Relaxed structures from a DFT study of a free-standing (-101) film of 8 cation layers cut from monoclinic (P21/c) ZrO2; with 3 HCl taken up on each face per 35 Å² cell

They can include metastable forms, forms that only their symmetry keeps from distorting, and reference structures, such as a clean host or a free molecule. Many lattices were held, and may come from another functional. Learned potentials proposed many of the starting structures, and made any amorphous part.

A film (6 Cl, 6 H, 32 O and 16 Zr atoms), relaxed in r2SCAN+rVV10:
60
Lattice="5.2336 0 0 0 6.7597 0 0 0 32.7" pbc="T T F"
Cl 0.883 2.043 7.038
H 3.545 4.349 7.009
H 4.412 3.016 7.069
Cl 3.58 6.387 7.166
O 3.519 3.399 7.265
Cl 1.009 4.99 8.354
H 4.671 1.458 8.569
Zr 2.301 2.821 9.025
O 4.077 1.433 9.359
Zr 2.902 6.227 9.545
O 1.593 0.972 9.58
O 3.501 4.274 10.002
O 0.979 3.117 10.568
Zr 0.279 1.16 11.161
O 1.294 5.898 11.308
O 3.969 6.424 11.361
Zr 4.984 4.426 11.528
O 4.222 2.509 12.082
O 1.64 1.329 12.629
Zr 2.396 6.129 13.099
O 1.343 4.143 13.265
O 3.92 4.657 13.406
Zr 2.862 2.669 13.61
O 3.639 0.72 14.11
O 1.002 6.311 14.57
Zr 0.248 4.377 15.093
O 1.302 2.388 15.275
O 3.971 2.884 15.432
Zr 5.024 0.888 15.599
O 4.279 5.711 16.14
O 1.663 4.552 16.564
Zr 2.407 2.613 17.104
O 1.354 0.618 17.272
O 3.918 1.114 17.428
Zr 2.865 5.886 17.611
O 3.619 3.951 18.133
O 1.021 2.783 18.593
Zr 0.244 0.834 19.094
O 1.302 5.605 19.297
O 3.959 6.12 19.439
Zr 5.012 4.133 19.604
O 4.256 2.174 20.077
O 1.605 0.994 20.621
Zr 2.365 5.836 21.176
O 1.35 3.838 21.342
O 3.909 4.364 21.397
Zr 2.894 2.344 21.543
O 3.593 0.386 22.137
O 0.88 5.988 22.699
O 4.205 2.531 23.125
Zr 0.283 4.034 23.157
O 1.458 2.068 23.344
Zr 4.916 0.682 23.679
H 2.051 2.045 24.133
Cl 3.628 5.273 24.355
O 0.905 0.105 25.436
Cl 0.969 3.875 25.534
H 1.797 0.49 25.633
Cl 3.5 1.459 25.669
H 0.933 5.914 25.691

A film (6 Cl, 6 H, 32 O and 16 Zr atoms), relaxed in r2SCAN+rVV10:
60
Lattice="5.2336 0 0 0 6.7597 0 0 0 33.3" pbc="T T F"
Cl 0.882 2.052 7.044
H 3.546 4.357 7.023
H 4.413 3.023 7.084
Cl 3.572 6.394 7.174
O 3.521 3.407 7.282
Cl 1.002 4.996 8.362
H 4.663 1.462 8.576
Zr 2.296 2.828 9.035
O 4.07 1.439 9.366
O 1.585 0.98 9.588
Zr 2.892 6.234 9.554
O 3.492 4.281 10.014
O 0.971 3.124 10.575
Zr 0.272 1.166 11.168
O 1.288 5.905 11.314
O 3.962 6.431 11.368
Zr 4.978 4.433 11.537
O 4.216 2.516 12.089
O 1.634 1.335 12.635
Zr 2.39 6.135 13.106
O 1.337 4.149 13.271
O 3.914 4.664 13.413
Zr 2.856 2.675 13.617
O 3.632 0.726 14.117
O 0.996 6.317 14.574
Zr 0.243 4.382 15.097
O 1.297 2.394 15.281
O 3.967 2.891 15.436
Zr 5.02 0.896 15.602
O 4.276 5.717 16.145
O 1.659 4.557 16.567
Zr 2.403 2.619 17.112
O 1.35 0.624 17.277
O 3.914 1.12 17.431
Zr 2.861 5.891 17.613
O 3.617 3.957 18.134
O 1.021 2.788 18.602
Zr 0.24 0.839 19.096
O 1.298 5.608 19.301
O 3.954 6.125 19.44
Zr 5.005 4.137 19.61
O 4.247 2.178 20.072
O 1.592 0.997 20.629
Zr 2.36 5.833 21.17
O 1.338 3.848 21.359
O 3.893 4.365 21.388
Zr 2.888 2.355 21.541
O 3.596 0.388 22.117
O 0.892 5.994 22.726
O 4.196 2.531 23.134
Zr 0.289 4.033 23.201
O 1.462 2.046 23.314
Zr 4.917 0.673 23.64
H 2.001 2.06 24.132
Cl 3.614 5.269 24.343
O 0.919 0.171 25.443
Cl 0.976 3.815 25.518
H 1.88 0.366 25.579
Cl 3.571 1.394 25.73
H 0.464 0.343 26.277

A film (6 Cl, 6 H, 32 O and 16 Zr atoms), relaxed in r2SCAN+rVV10:
60
Lattice="5.2336 0 0 0 6.7597 0 0 0 32.9" pbc="T T F"
Cl 0.881 2.054 7.039
H 3.543 4.36 7.009
H 4.411 3.027 7.072
Cl 3.577 6.398 7.163
O 3.518 3.41 7.267
Cl 1.006 5 8.353
H 4.668 1.469 8.567
Zr 2.299 2.831 9.026
O 4.074 1.443 9.357
Zr 2.899 6.239 9.542
O 1.59 0.983 9.58
O 3.497 4.285 10.001
O 0.976 3.127 10.567
Zr 0.274 1.169 11.16
O 1.29 5.908 11.305
O 3.965 6.434 11.358
Zr 4.98 4.436 11.525
O 4.217 2.519 12.078
O 1.636 1.338 12.626
Zr 2.392 6.137 13.096
O 1.339 4.152 13.261
O 3.916 4.666 13.402
Zr 2.858 2.678 13.607
O 3.635 0.728 14.106
O 0.998 6.32 14.565
Zr 0.244 4.386 15.088
O 1.297 2.397 15.271
O 3.967 2.893 15.427
Zr 5.02 0.898 15.594
O 4.277 5.719 16.138
O 1.66 4.56 16.557
Zr 2.402 2.621 17.101
O 1.349 0.627 17.266
O 3.913 1.122 17.424
Zr 2.859 5.894 17.606
O 3.614 3.959 18.128
O 1.018 2.793 18.588
Zr 0.238 0.841 19.086
O 1.296 5.61 19.29
O 3.951 6.127 19.437
Zr 5.007 4.14 19.599
O 4.257 2.181 20.073
O 1.604 1 20.603
Zr 2.362 5.843 21.167
O 1.341 3.864 21.352
O 3.902 4.37 21.387
Zr 2.884 2.357 21.535
O 3.572 0.399 22.126
O 0.853 6.011 22.714
O 4.187 2.538 23.138
Zr 0.267 4.035 23.175
O 1.438 2.052 23.273
Zr 4.921 0.669 23.659
H 2.014 1.984 24.07
Cl 3.531 5.278 24.318
O 3.293 1.417 25.194
Cl 0.833 3.737 25.532
H 2.671 0.857 25.716
H 3.595 2.145 25.757
Cl 0.712 0.255 25.891
